Relaxed point defects in PtZn6O8 (C2/m)

Each is one defect in a periodic cell, named by the atoms that it adds and removes. Nearby atoms may have rearranged, and its site needn't be the most stable one. Unless it was free, the lattice is the bulk crystal's, which may come from another functional.

Pt in place of one O atom (O47Pt7Zn36, charge +3, atomic moments summing to 0.8 μB), loosely relaxed in r2SCAN:
90
Lattice="0 9.5919 0 1.3489 0 -9.5792 -11.7209 4.7959 0.1385" pbc="T T T"
Zn -7.203 4.68 -9.419
Pt -10.317 4.792 -9.423
Pt -4.525 5.574 -9.411
Pt -10.368 7.987 -9.434
Zn -7.068 11.121 -9.296
Zn -7.021 7.975 -9.226
O -2.567 4.895 -8.781
O -2.119 1.672 -8.556
O 0.587 4.779 -8.571
O 0.828 1.584 -8.458
O -2.13 8.046 -8.537
O 0.769 8.002 -8.49
O -8.667 4.773 -8.184
O -8.744 8.014 -8.214
O -8.769 11.154 -8.227
O -5.74 11.216 -7.874
O -5.787 7.966 -7.737
Zn -3.807 7.93 -7.621
Zn -3.757 11.15 -7.596
Zn -0.682 1.589 -7.165
Zn -3.636 4.782 -7.17
Zn -0.596 4.811 -7.073
Zn -9.039 6.412 -7.058
Zn -0.692 8.035 -7.149
Zn -9.05 12.743 -7.07
Zn -8.979 9.588 -7.043
Zn -5.903 9.611 -6.658
Zn -5.91 2.929 -6.443
Zn -5.886 6.598 -6.358
O -3.944 9.565 -6.429
O -4.023 3.151 -6.307
O -4.004 6.4 -6.218
O -1.017 3.212 -6.004
O -1.008 6.406 -6.005
O -0.993 9.604 -5.969
O -10.487 9.585 -5.766
O -10.52 6.392 -5.74
O -7.591 6.367 -5.651
O -7.543 9.616 -5.666
O -10.502 12.805 -5.745
O -7.583 12.759 -5.689
Zn -2.659 3.151 -4.853
Zn -2.722 9.55 -4.944
Pt 0.636 3.203 -4.792
Zn -2.62 6.426 -4.812
Pt 0.654 6.397 -4.79
Pt 0.635 9.588 -4.783
Zn -7.771 4.739 -4.54
Zn -7.763 8.035 -4.544
Zn -7.726 11.166 -4.461
O -2.874 1.544 -3.785
O -2.814 4.779 -3.761
O 0.029 1.609 -3.672
O 0.094 4.802 -3.697
O -2.858 8.005 -3.7
O 0.089 7.983 -3.685
O -9.429 7.993 -3.45
O -9.436 11.164 -3.458
O -9.423 4.785 -3.422
O -6.417 4.725 -3.163
O -6.428 8.021 -3.129
O -6.455 11.173 -3.035
Zn -4.451 4.746 -2.773
Zn -4.492 11.124 -2.763
Zn -4.475 8.001 -2.679
Zn -1.483 1.59 -2.378
Zn -1.361 4.776 -2.36
Zn -9.896 6.396 -2.429
Zn -1.358 8.042 -2.362
Zn -6.779 6.369 -2.267
Zn -9.698 12.74 -2.297
Zn -9.703 9.592 -2.249
Zn -6.634 9.585 -1.871
Zn -6.571 3.194 -1.841
O -4.61 3.149 -1.645
O -4.667 6.318 -1.526
O -4.662 9.565 -1.519
O -1.634 3.166 -1.201
O -1.628 6.417 -1.244
O -1.589 9.621 -1.168
O -11.191 9.587 -0.964
O -8.256 9.509 -0.855
O -8.244 12.714 -0.893
O -11.114 12.773 -0.936
O -10.911 6.404 -0.831
O -7.719 6.291 -0.542
Zn -3.371 3.222 -0.179
Zn -3.218 6.537 -0.143
Zn -3.327 9.655 -0.119
Pt -0.02 6.387 -0.002

Pt in place of one Zn atom (O48Pt7Zn35, charge +2), loosely relaxed in r2SCAN:
90
Lattice="0 9.5919 0 1.3489 0 -9.5792 -11.7209 4.7959 0.1385" pbc="T T T"
Zn -6.853 7.978 -9.407
Pt -10.373 11.134 -9.416
Zn -6.988 4.778 -9.328
Zn -6.945 11.162 -9.331
O -2.119 4.812 -8.569
O -2.144 1.609 -8.532
O 0.848 1.553 -8.483
O -2.122 8.014 -8.542
O 0.858 4.666 -8.39
O -8.606 7.944 -8.4
O 0.84 7.946 -8.427
O -8.707 4.731 -8.258
O -8.748 11.045 -8.188
O -5.727 4.762 -7.881
O -5.709 7.97 -7.879
O -5.764 11.164 -7.839
Zn -3.762 4.776 -7.547
Zn -3.737 7.984 -7.495
Zn -3.767 11.161 -7.493
Zn -0.69 1.667 -7.175
Zn -0.821 4.904 -7.118
Zn -8.983 6.332 -7.098
Zn -0.705 8.076 -7.142
Pt -9.21 9.382 -7.044
Zn -9.028 12.764 -7.036
Zn -5.917 3.187 -6.688
Zn -5.907 6.365 -6.728
Zn -5.958 9.549 -6.73
O -3.948 3.186 -6.368
O -3.949 6.366 -6.372
O -3.996 9.573 -6.334
O -0.957 3.277 -5.991
O -0.975 9.682 -5.981
O -1.001 6.503 -5.943
O -10.485 6.489 -5.784
O -7.555 6.347 -5.72
O -7.657 9.499 -5.727
O -10.578 9.826 -5.722
O -7.574 12.736 -5.701
O -10.51 12.897 -5.713
Zn -2.681 3.202 -4.915
Zn -2.721 6.4 -4.891
Zn -2.686 9.597 -4.913
Pt 0.663 0.116 -4.78
Pt 0.634 6.536 -4.728
Pt -11.025 8.102 -4.671
Zn -7.691 4.748 -4.537
Zn -7.684 7.888 -4.513
Zn -7.735 11.166 -4.529
O -2.802 1.605 -3.76
O -2.818 8 -3.753
O 0.129 1.753 -3.705
O -2.811 4.79 -3.747
O 0.115 4.879 -3.66
O 0.105 8.143 -3.627
O -9.398 4.866 -3.461
O -9.387 8.066 -3.467
O -9.417 11.272 -3.439
O -6.41 4.757 -3.101
O -6.399 7.97 -3.104
O -6.415 11.159 -3.138
Zn -4.438 11.182 -2.752
Zn -4.439 4.755 -2.728
Zn -4.43 7.989 -2.72
Zn -1.385 1.585 -2.377
Zn -1.387 4.783 -2.361
Zn -1.413 7.994 -2.355
Zn -9.639 6.457 -2.296
Zn -9.68 9.657 -2.285
Zn -9.681 12.867 -2.271
Zn -6.586 9.578 -1.958
Zn -6.626 3.155 -1.949
Zn -6.575 6.356 -1.947
O -4.66 3.166 -1.567
O -4.619 6.373 -1.583
O -4.634 9.591 -1.574
O -1.645 3.171 -1.168
O -1.623 6.38 -1.159
O -1.642 9.58 -1.178
O -11.172 6.328 -1.014
O -11.175 9.558 -0.977
O -8.203 6.362 -0.922
O -8.211 9.601 -0.926
O -11.174 12.698 -0.944
O -8.244 12.757 -0.887
Zn -3.387 3.185 -0.126
Zn -3.375 6.429 -0.125
Zn -3.368 9.615 -0.121
Pt -11.69 7.919 0.092
Pt -11.707 14.327 0.136

Pt in place of one Zn atom (O48Pt7Zn35, charge +1, atomic moments summing to 0.9 μB), loosely relaxed in r2SCAN:
90
Lattice="0 9.5919 0 1.3489 0 -9.5792 -11.7209 4.7959 0.1385" pbc="T T T"
Zn -6.85 7.983 -9.422
Pt -10.365 11.161 -9.424
Pt -10.366 14.351 -9.436
Zn -7.001 4.781 -9.329
Zn -6.979 11.171 -9.335
O -2.122 4.811 -8.553
O -2.138 1.609 -8.525
O 0.84 1.572 -8.474
O -2.13 8.014 -8.532
O 0.876 4.691 -8.392
O -8.586 7.946 -8.428
O 0.822 7.964 -8.437
O -8.709 4.756 -8.258
O -8.71 11.162 -8.271
O -5.717 4.768 -7.893
O -5.704 7.965 -7.89
O -5.741 11.157 -7.866
Zn -3.757 4.778 -7.518
Zn -3.741 7.983 -7.483
Zn -3.761 11.158 -7.487
Zn -0.681 1.663 -7.156
Zn -0.79 4.892 -7.119
Zn -8.999 6.37 -7.101
Zn -0.692 8.067 -7.14
Zn -9.021 12.761 -7.063
Pt -9.207 9.333 -7.022
Zn -5.929 3.179 -6.723
Zn -5.92 6.364 -6.735
Zn -5.969 9.551 -6.748
O -3.96 3.183 -6.357
O -3.958 6.37 -6.351
O -3.999 9.571 -6.324
O -0.972 3.274 -5.981
O -0.978 9.668 -5.975
O -0.995 6.49 -5.946
O -10.492 6.492 -5.77
O -7.558 6.336 -5.721
O -7.629 9.472 -5.709
O -10.575 9.788 -5.691
O -7.566 12.728 -5.707
O -10.498 12.881 -5.721
Zn -2.687 3.202 -4.908
Zn -2.707 6.398 -4.884
Zn -2.686 9.595 -4.906
Pt 0.67 0.105 -4.783
Pt 0.663 3.291 -4.776
Pt 0.63 6.53 -4.719
Zn -7.692 4.734 -4.55
Zn -7.734 11.142 -4.554
Zn -7.693 7.875 -4.51
O -2.807 1.604 -3.754
O 0.111 1.713 -3.692
O -2.815 4.79 -3.741
O -2.815 7.999 -3.744
O 0.101 4.88 -3.649
O 0.106 8.138 -3.629
O -9.392 4.856 -3.467
O -9.398 8.056 -3.459
O -9.409 11.261 -3.442
O -6.404 11.161 -3.158
O -6.398 4.755 -3.119
O -6.393 7.961 -3.105
Zn -4.435 4.762 -2.716
Zn -4.428 7.982 -2.71
Zn -4.435 11.183 -2.741
Zn -1.382 1.589 -2.365
Zn -1.387 4.795 -2.345
Zn -9.655 6.446 -2.301
Zn -1.399 7.991 -2.343
Zn -9.681 9.652 -2.282
Zn -9.682 12.859 -2.274
Zn -6.625 3.153 -1.967
Zn -6.585 6.344 -1.956
Zn -6.588 9.58 -1.979
O -4.661 3.167 -1.558
O -4.632 6.372 -1.568
O -4.636 9.589 -1.569
O -1.654 3.18 -1.169
O -1.648 6.382 -1.156
O -1.651 9.586 -1.175
O -11.167 6.339 -1.013
O -11.166 9.572 -0.971
O -11.18 12.729 -0.951
O -8.206 6.36 -0.932
O -8.198 9.606 -0.939
O -8.231 12.772 -0.905
Zn -3.38 3.192 -0.119
Zn -3.373 6.427 -0.116
Zn -3.368 9.612 -0.115
Pt -11.69 7.929 0.084
